Relaxed structures: P63mc MoN(11-20) on Fm-3m K2Te(111)

1 cell of MoN(11-20) on 2 of K2Te(111), with [0001] along [10-1]; the film is strained by +2.0% and +0.3% in the plane and −0.8% along its normal. The learned potential PET-MAD placed the film on the substrate, for up to three pairs of terminations. DFT then relaxed up to 6 Å on each side of the interface, with the rest of the substrate held and the rest of the film rigid, and the same atoms of each slab alone.

The interface (16 K, 40 Mo, 40 N and 8 Te atoms), relaxed in r2SCAN+rVV10:
104
Lattice="5.7496 0 0 0 9.9585 0 0 0 44.8" pbc="T T F"
K 5.748 3.322 7.098
K 2.874 8.302 7.098
Te 0 0.001 8.203
Te 2.875 4.98 8.203
K 2.883 1.669 9.417
K 0.008 6.648 9.417
K 0 0 11.75
K 2.875 4.979 11.75
Te 2.875 1.66 12.924
Te 0 6.639 12.924
K 0 3.32 14.098
K 2.875 8.299 14.098
K 2.875 1.66 16.445
K 0 6.639 16.445
Te 0 3.32 17.618
Te 2.875 8.299 17.618
K 0 0 18.792
K 2.875 4.979 18.792
K 0.107 3.397 21.217
K 2.875 8.341 21.193
Te 5.702 0.092 22.135
Te 3.035 5.02 22.273
K 2.881 1.74 22.907
K 0.076 6.883 22.899
N 1.355 1.117 25.122
N 4.173 2.979 25.096
Mo 2.684 4.386 25.132
N 1.251 6.07 25.146
N 4.164 7.954 25.08
Mo 5.656 9.739 25.067
Mo 5.558 4.64 25.273
Mo 2.747 9.312 25.253
Mo 5.549 1.981 26.324
Mo 2.68 2.11 26.341
Mo 2.638 7.059 26.323
N 4.049 0.407 26.38
N 1.163 3.674 26.406
N 3.939 5.387 26.393
Mo 5.514 6.967 26.384
N 1.066 8.662 26.371
N 1.286 1.207 27.836
N 4.172 2.875 27.83
Mo 5.532 4.639 27.822
N 1.295 6.184 27.835
N 4.15 7.862 27.826
Mo 2.66 9.391 27.817
Mo 5.526 9.637 27.841
Mo 2.65 4.416 27.855
N 3.956 0.386 29.235
Mo 5.526 1.926 29.246
Mo 2.651 2.161 29.235
N 1.079 3.704 29.244
N 4.018 5.361 29.242
Mo 5.519 6.906 29.207
Mo 2.641 7.145 29.246
N 1.142 8.688 29.24
Mo 2.631 4.403 30.604
N 1.292 6.177 30.641
N 4.171 7.872 30.641
Mo 5.506 9.647 30.599
N 1.295 1.198 30.655
N 4.167 2.893 30.654
Mo 5.507 4.668 30.693
Mo 2.631 9.383 30.694
N 4.016 0.388 32.071
Mo 5.517 1.915 32.065
Mo 2.641 2.177 32.074
N 1.146 3.703 32.07
N 3.964 5.386 32.07
Mo 5.551 6.891 32.07
Mo 2.675 7.16 32.069
N 1.092 8.664 32.069
N 1.281 1.205 33.496
N 4.158 2.884 33.495
Mo 5.5 4.661 33.463
N 1.291 6.185 33.489
N 4.163 7.862 33.489
Mo 2.623 9.39 33.464
Mo 2.625 4.42 33.566
Mo 5.499 9.63 33.563
N 3.966 0.388 34.923
Mo 5.521 1.935 34.887
Mo 2.646 2.153 34.888
N 1.094 3.697 34.921
N 4.024 5.372 34.91
Mo 5.535 6.914 34.871
Mo 2.66 7.135 34.876
N 1.147 8.673 34.906
N 1.27 1.178 36.334
N 4.144 2.907 36.331
Mo 2.643 4.484 36.322
N 1.266 6.155 36.312
N 4.142 7.891 36.313
Mo 5.516 9.565 36.317
Mo 5.534 4.571 36.528
Mo 2.662 9.477 36.538
Mo 5.46 1.933 37.514
Mo 2.584 2.16 37.515
Mo 5.498 6.953 37.495
Mo 2.622 7.091 37.495
N 4.03 0.517 37.692
N 1.153 3.569 37.691
N 4.042 5.516 37.7
N 1.165 8.53 37.698

The strained slab of P63mc MoN(11-20) alone (40 Mo and 40 N atoms), relaxed in r2SCAN+rVV10:
80
Lattice="5.7496 0 0 0 9.9585 0 0 0 25.92" pbc="T T F"
N 1.313 1.084 6.677
N 4.19 3.013 6.677
N 1.309 6.064 6.684
N 4.181 7.991 6.685
Mo 2.749 4.341 6.81
Mo 5.622 4.71 6.82
Mo 2.746 9.345 6.818
Mo 5.623 9.714 6.807
Mo 5.556 1.999 7.916
Mo 2.681 2.096 7.928
Mo 5.544 6.984 7.914
Mo 2.668 7.071 7.904
N 4.011 0.429 7.988
N 1.136 3.667 7.989
N 3.989 5.411 7.973
N 1.114 8.644 7.973
N 1.304 1.215 9.417
N 4.185 2.882 9.417
Mo 2.659 4.42 9.427
Mo 5.538 4.664 9.393
N 1.301 6.201 9.409
N 4.171 7.854 9.409
Mo 2.663 9.389 9.392
Mo 5.532 9.636 9.425
N 3.98 0.38 10.822
Mo 5.539 1.92 10.828
Mo 2.664 2.175 10.819
N 1.105 3.716 10.822
N 4.024 5.361 10.831
Mo 5.526 6.911 10.817
Mo 2.651 7.144 10.825
N 1.149 8.694 10.829
N 1.308 1.2 12.249
N 4.181 2.895 12.247
Mo 2.644 4.405 12.198
N 1.306 6.179 12.234
N 4.184 7.874 12.235
Mo 5.52 9.649 12.193
Mo 5.52 4.671 12.287
Mo 2.645 9.385 12.288
N 4.03 0.391 13.664
Mo 5.53 1.917 13.659
Mo 2.654 2.179 13.667
N 1.16 3.705 13.663
N 3.977 5.388 13.663
Mo 5.564 6.893 13.664
Mo 2.688 7.162 13.663
N 1.106 8.667 13.662
N 1.294 1.208 15.09
N 4.171 2.886 15.089
Mo 5.513 4.663 15.056
N 1.304 6.187 15.083
N 4.176 7.865 15.082
Mo 2.636 9.393 15.057
Mo 2.638 4.422 15.159
Mo 5.512 9.632 15.157
N 3.98 0.39 16.517
Mo 5.534 1.937 16.481
Mo 2.659 2.155 16.482
N 1.107 3.699 16.514
N 4.037 5.374 16.503
Mo 5.549 6.916 16.465
Mo 2.673 7.137 16.469
N 1.161 8.675 16.499
N 1.283 1.18 17.928
N 4.157 2.909 17.925
Mo 2.656 4.486 17.915
N 1.28 6.157 17.906
N 4.156 7.893 17.906
Mo 5.53 9.568 17.91
Mo 5.548 4.573 18.122
Mo 2.676 9.479 18.131
Mo 5.473 1.935 19.107
Mo 2.597 2.162 19.109
Mo 5.512 6.955 19.089
Mo 2.635 7.093 19.088
N 4.043 0.519 19.285
N 1.166 3.571 19.285
N 4.055 5.518 19.293
N 1.178 8.532 19.292

The interface (16 K, 40 Mo, 40 N and 8 Te atoms), relaxed in r2SCAN+rVV10:
104
Lattice="5.7496 0 0 0 9.9585 0 0 0 44.8" pbc="T T F"
K 5.748 3.322 7.096
K 2.874 8.302 7.096
Te 0 0.001 8.202
Te 2.875 4.98 8.202
K 2.883 1.669 9.415
K 0.008 6.648 9.415
K 0 0 11.749
K 2.875 4.979 11.749
Te 2.875 1.66 12.922
Te 0 6.639 12.922
K 0 3.32 14.096
K 2.875 8.299 14.096
K 2.875 1.66 16.443
K 0 6.639 16.443
Te 0 3.32 17.617
Te 2.875 8.299 17.617
K 0 0 18.79
K 2.875 4.979 18.79
K 5.745 3.333 21.191
K 2.736 8.349 21.223
Te 2.927 5.041 22.133
Te 5.544 0.01 22.289
K 2.759 1.881 22.919
K 5.742 6.683 22.925
N 4.44 2.933 25.084
Mo 2.939 4.711 25.078
N 1.496 6.057 25.133
N 4.416 7.917 25.101
N 1.589 1.048 25.155
Mo 0.148 9.315 25.156
Mo 0.102 4.277 25.252
Mo 3.017 9.586 25.281
Mo 0.214 2.036 26.295
Mo 3.049 6.913 26.288
N 4.65 0.369 26.401
Mo 3.076 1.952 26.445
N 1.773 3.643 26.387
N 4.558 5.354 26.384
Mo 0.166 7.042 26.401
N 1.686 8.616 26.412
N 1.525 1.165 27.844
N 4.468 2.848 27.839
Mo 0.186 4.38 27.841
Mo 3.071 4.624 27.823
N 1.594 6.154 27.843
N 4.395 7.811 27.835
Mo 3.061 9.57 27.847
Mo 0.193 9.357 27.854
N 4.593 0.344 29.249
Mo 3.077 1.884 29.177
Mo 0.198 7.099 29.194
Mo 0.206 2.139 29.294
N 1.729 3.676 29.251
N 4.627 5.327 29.253
Mo 3.075 6.864 29.299
N 1.745 8.648 29.257
N 1.581 1.179 30.665
N 4.399 2.861 30.666
Mo 0.236 4.367 30.666
Mo 3.109 4.636 30.665
N 1.527 6.14 30.664
N 4.451 7.823 30.666
Mo 0.201 9.349 30.661
Mo 3.075 9.611 30.669
Mo 0.191 2.143 32.038
Mo 3.065 6.858 32.044
N 4.605 0.368 32.081
Mo 3.066 1.879 32.133
N 1.729 3.653 32.095
N 4.602 5.348 32.093
Mo 0.192 7.123 32.133
N 1.727 8.632 32.08
N 1.538 1.166 33.508
N 4.452 2.851 33.509
Mo 0.229 4.381 33.535
Mo 3.103 4.618 33.543
N 1.58 6.148 33.508
N 4.411 7.833 33.509
Mo 0.224 9.357 33.531
Mo 3.098 9.602 33.528
N 4.602 0.357 34.927
Mo 3.069 1.895 34.882
Mo 0.195 2.128 34.906
N 1.724 3.657 34.93
N 4.602 5.337 34.93
Mo 3.07 6.872 34.909
Mo 0.193 7.103 34.877
N 1.73 8.637 34.926
N 1.588 1.142 36.334
N 4.452 2.873 36.337
N 1.581 6.122 36.337
N 4.46 7.852 36.335
Mo 0.215 4.447 36.425
Mo 3.092 4.55 36.414
Mo 0.211 9.425 36.422
Mo 3.086 9.529 36.429
Mo 3.135 1.903 37.523
Mo 0.264 2.108 37.513
Mo 3.138 6.885 37.515
Mo 0.264 7.093 37.523
N 4.575 0.493 37.704
N 1.701 3.52 37.7
N 4.579 5.476 37.704
N 1.697 8.507 37.702

The strained slab of P63mc MoN(11-20) alone (40 Mo and 40 N atoms), relaxed in r2SCAN+rVV10:
80
Lattice="5.7496 0 0 0 9.9585 0 0 0 25.92" pbc="T T F"
N 1.508 1.039 6.678
N 4.412 2.971 6.69
N 1.536 6.023 6.69
N 4.382 7.954 6.678
Mo 0.087 4.312 6.81
Mo 2.962 4.683 6.81
Mo 0.066 9.282 6.833
Mo 2.941 9.668 6.834
Mo 0.17 2.051 7.855
Mo 3.044 6.943 7.858
N 4.586 0.39 7.982
Mo 3.036 1.976 8.002
N 1.711 3.622 7.989
N 4.584 5.371 7.991
Mo 0.161 7.018 8.002
N 1.71 8.604 7.983
N 1.493 1.175 9.413
N 4.441 2.839 9.419
Mo 0.177 4.367 9.409
Mo 3.052 4.625 9.411
N 1.565 6.154 9.42
N 4.368 7.819 9.414
Mo 0.168 9.365 9.419
Mo 3.042 9.587 9.417
N 4.574 0.338 10.832
Mo 3.052 1.885 10.764
N 1.709 3.679 10.834
N 4.586 5.314 10.834
Mo 0.176 7.108 10.764
N 1.703 8.655 10.831
Mo 0.178 2.132 10.881
Mo 3.052 6.859 10.88
Mo 0.175 9.346 12.249
N 1.554 1.175 12.254
N 4.372 2.858 12.254
Mo 0.21 4.363 12.254
Mo 3.083 4.632 12.254
N 1.5 6.136 12.253
N 4.425 7.819 12.255
Mo 3.049 9.607 12.258
Mo 0.165 2.14 13.627
Mo 3.039 6.855 13.632
N 4.579 0.365 13.669
Mo 3.039 1.875 13.722
N 1.703 3.649 13.683
N 4.575 5.344 13.682
Mo 0.166 7.12 13.721
N 1.7 8.629 13.669
N 1.512 1.163 15.096
N 4.426 2.847 15.098
Mo 0.203 4.377 15.124
Mo 3.077 4.614 15.132
N 1.553 6.144 15.097
N 4.385 7.829 15.098
Mo 0.198 9.354 15.12
Mo 3.072 9.598 15.117
N 4.576 0.353 16.516
Mo 3.043 1.892 16.47
Mo 0.168 2.124 16.494
N 1.698 3.653 16.518
N 4.576 5.334 16.519
Mo 3.044 6.868 16.498
Mo 0.167 7.1 16.465
N 1.704 8.633 16.515
N 1.561 1.139 17.922
N 4.426 2.869 17.925
N 1.554 6.118 17.926
N 4.434 7.849 17.923
Mo 0.189 4.444 18.013
Mo 3.065 4.546 18.002
Mo 0.185 9.422 18.011
Mo 3.06 9.526 18.017
Mo 3.109 1.9 19.112
Mo 0.237 2.104 19.101
Mo 3.112 6.881 19.104
Mo 0.238 7.09 19.111
N 4.548 0.489 19.293
N 1.674 3.517 19.288
N 4.553 5.472 19.293
N 1.67 8.503 19.29

The interface (16 K, 40 Mo, 40 N and 8 Te atoms), relaxed in r2SCAN+rVV10:
104
Lattice="5.7496 0 0 0 9.9585 0 0 0 46.08" pbc="T T F"
K 5.748 3.322 7.119
K 2.874 8.302 7.119
Te 0 0.001 8.225
Te 2.875 4.98 8.225
K 2.883 1.669 9.438
K 0.008 6.648 9.438
K 0 0 11.772
K 2.875 4.979 11.772
Te 2.875 1.66 12.945
Te 0 6.639 12.945
K 0 3.32 14.119
K 2.875 8.299 14.119
K 2.875 1.66 16.466
K 0 6.639 16.466
Te 0 3.32 17.64
Te 2.875 8.299 17.64
K 0 0 18.813
K 2.875 4.979 18.813
K 0.031 3.296 21.049
K 2.9 8.1 21.651
Te 2.901 4.847 22.118
Te 0.04 9.88 22.874
K 2.95 1.778 23.078
K 0.02 5.258 23.963
N 2.931 0.765 25.421
N 0.042 7.621 25.404
Mo 4.353 9.01 25.38
Mo 1.517 9.301 25.367
N 5.652 0.171 26.593
N 2.8 8.306 26.598
Mo 1.484 1.559 26.702
N 2.814 3.313 26.732
N 5.683 5.153 26.746
Mo 4.353 6.85 26.746
Mo 4.221 1.819 26.8
Mo 1.337 6.667 26.818
Mo 4.281 4.097 27.939
N 0.08 2.596 27.998
N 2.948 5.843 27.996
Mo 1.452 9.259 28.006
N 2.917 0.869 28.097
Mo 1.399 4.327 28.074
N 0.044 7.595 28.103
Mo 4.332 9.168 28.054
Mo 4.294 1.848 29.44
N 5.684 0.093 29.468
Mo 1.403 1.653 29.479
N 2.843 3.4 29.462
N 5.629 5.068 29.472
Mo 1.432 6.608 29.454
Mo 4.289 6.819 29.487
N 2.752 8.366 29.471
Mo 1.428 4.329 30.808
N 2.956 0.891 30.874
N 0.085 2.586 30.875
Mo 4.295 4.096 30.928
N 2.958 5.87 30.889
N 0.081 7.565 30.887
Mo 4.298 9.079 30.856
Mo 1.421 9.341 30.927
N 5.628 0.1 32.304
Mo 1.465 1.605 32.304
Mo 4.339 1.874 32.303
N 2.756 3.378 32.302
N 5.68 5.061 32.304
Mo 1.431 6.588 32.299
Mo 4.304 6.849 32.307
N 2.81 8.375 32.303
N 2.958 0.891 33.733
N 0.081 2.586 33.731
Mo 4.294 4.096 33.682
N 2.956 5.87 33.718
N 0.085 7.565 33.719
Mo 1.42 9.34 33.676
Mo 1.421 4.362 33.771
Mo 4.295 9.076 33.772
N 5.687 0.089 35.149
Mo 1.447 1.655 35.129
N 2.827 3.396 35.13
N 5.645 5.065 35.125
Mo 1.46 6.583 35.147
Mo 4.31 6.807 35.12
N 2.773 8.364 35.146
Mo 4.346 1.877 35.16
N 2.933 0.866 36.508
N 0.062 7.577 36.506
Mo 4.285 9.14 36.532
N 0.06 2.593 36.639
Mo 1.412 4.339 36.565
N 2.928 5.851 36.638
Mo 1.413 9.272 36.562
Mo 4.285 4.1 36.701
Mo 4.203 1.734 37.844
N 5.662 5.153 37.84
Mo 1.314 6.705 37.844
Mo 4.408 6.822 37.839
Mo 1.546 1.633 37.855
N 2.807 3.293 37.852
N 5.697 0.188 38.04
N 2.818 8.252 38.038
Mo 4.374 9.072 39.139
Mo 1.503 9.328 39.135
N 2.938 0.771 39.247
N 0.053 7.666 39.241

The strained slab of P63mc MoN(11-20) alone (40 Mo and 40 N atoms), relaxed in r2SCAN+rVV10:
80
Lattice="5.7496 0 0 0 9.9585 0 0 0 28" pbc="T T F"
N 2.937 0.675 7.042
N 0.059 7.593 7.051
Mo 4.44 8.925 7.158
Mo 1.573 9.275 7.152
N 5.695 0.119 8.235
N 2.81 8.143 8.246
Mo 1.536 1.541 8.43
N 2.839 3.228 8.444
Mo 4.234 1.679 8.458
N 5.692 5.051 8.463
Mo 1.342 6.592 8.471
Mo 4.393 6.724 8.458
Mo 4.309 4.017 9.618
N 0.092 2.505 9.682
N 2.957 5.759 9.688
Mo 1.472 9.178 9.724
N 2.943 0.785 9.773
Mo 1.428 4.233 9.77
N 0.071 7.498 9.779
Mo 4.347 9.076 9.761
Mo 4.323 1.77 11.118
Mo 1.458 6.513 11.133
Mo 1.43 1.569 11.163
N 2.869 3.315 11.161
N 5.657 4.979 11.168
Mo 4.318 6.725 11.178
N 2.785 8.283 11.156
N 5.715 9.955 11.153
Mo 1.452 4.245 12.507
N 2.98 0.803 12.568
N 0.109 2.498 12.568
Mo 4.319 4.008 12.621
N 2.983 5.782 12.582
N 0.106 7.476 12.581
Mo 4.323 8.992 12.573
Mo 1.445 9.252 12.62
N 5.652 0.011 13.997
Mo 1.49 1.516 13.997
Mo 4.363 1.785 13.996
N 2.78 3.29 13.995
N 5.704 4.972 13.998
Mo 1.455 6.499 13.992
Mo 4.329 6.761 14.001
N 2.834 8.287 13.997
N 2.983 0.802 15.426
N 0.106 2.497 15.425
Mo 4.319 4.008 15.375
N 2.98 5.782 15.412
N 0.109 7.477 15.412
Mo 1.445 9.252 15.37
Mo 1.445 4.273 15.464
Mo 4.319 8.987 15.465
N 5.711 0 16.842
Mo 1.471 1.567 16.823
N 2.851 3.308 16.824
N 5.669 4.977 16.819
Mo 1.485 6.494 16.841
Mo 4.335 6.719 16.814
N 2.797 8.275 16.84
Mo 4.37 1.788 16.854
N 2.957 0.778 18.201
N 0.086 7.489 18.2
Mo 4.309 9.052 18.225
N 0.084 2.504 18.333
Mo 1.437 4.25 18.259
N 2.952 5.763 18.331
Mo 1.437 9.184 18.255
Mo 4.31 4.011 18.395
Mo 1.57 1.545 19.549
Mo 4.228 1.645 19.538
N 2.831 3.205 19.546
N 5.686 5.064 19.534
Mo 1.339 6.616 19.538
Mo 4.433 6.733 19.532
N 5.722 0.099 19.733
N 2.842 8.164 19.731
Mo 4.399 8.983 20.832
Mo 1.527 9.239 20.829
N 2.962 0.683 20.941
N 0.078 7.577 20.934
